Relaxed surfaces of SnNbS2 (P63/mmc)

Miller indices refer to the conventional cell with roughly a = 3.3 Å, c = 17.4 Å. A slab's termination, or an adsorbate's site, needn't be the most stable one. Unless it was free, the lattice is the bulk crystal's, which may come from another functional.

A (0001) slab (2 Nb, 4 S and 2 Sn atoms), relaxed in r2SCAN+rVV10 with the first 3 atoms held:
8
Lattice="3.3288 0 0 -1.6644 2.8829 0 0 0 29.3534" pbc="T T F"
Sn 0 0 13.284
S 0 0 16.069
Nb 1.664 0.961 17.624
S 0 0 7.426
Nb 0 1.922 8.961
S 0 0 10.526
S 0 0 19.172
Sn 0 0 21.773

A (0001) slab (8 Nb, 16 S and 8 Sn atoms), relaxed in r2SCAN+rVV10:
32
Lattice="3.3288 0 0 0 11.5314 0 0 0 32.1387" pbc="T T F"
Sn 1.664 8.716 7.619
Sn 0 11.406 7.629
S 1.664 2.864 10.147
S 0 5.755 10.163
S 1.664 8.654 10.201
S 0 11.508 10.2
Nb 1.664 0.977 11.733
Nb 0 3.812 11.704
Nb 1.664 6.699 11.728
Nb 0 9.594 11.763
S 0 0.001 13.291
S 1.664 2.882 13.28
S 0 5.733 13.274
S 1.664 8.618 13.301
Sn 0 5.763 16.049
Sn 1.664 2.884 16.074
Sn 1.664 8.651 16.09
Sn 0 11.53 16.064
S 1.664 2.882 18.848
S 0 5.796 18.838
S 0 0.001 18.859
S 1.664 8.681 18.865
Nb 0 1.906 20.405
Nb 1.664 4.821 20.376
Nb 0 7.716 20.41
Nb 1.664 10.602 20.435
S 1.664 2.906 21.939
S 0 5.76 21.938
S 0 0.019 21.992
S 1.664 8.659 21.976
Sn 1.664 3.009 24.51
Sn 0 5.698 24.52
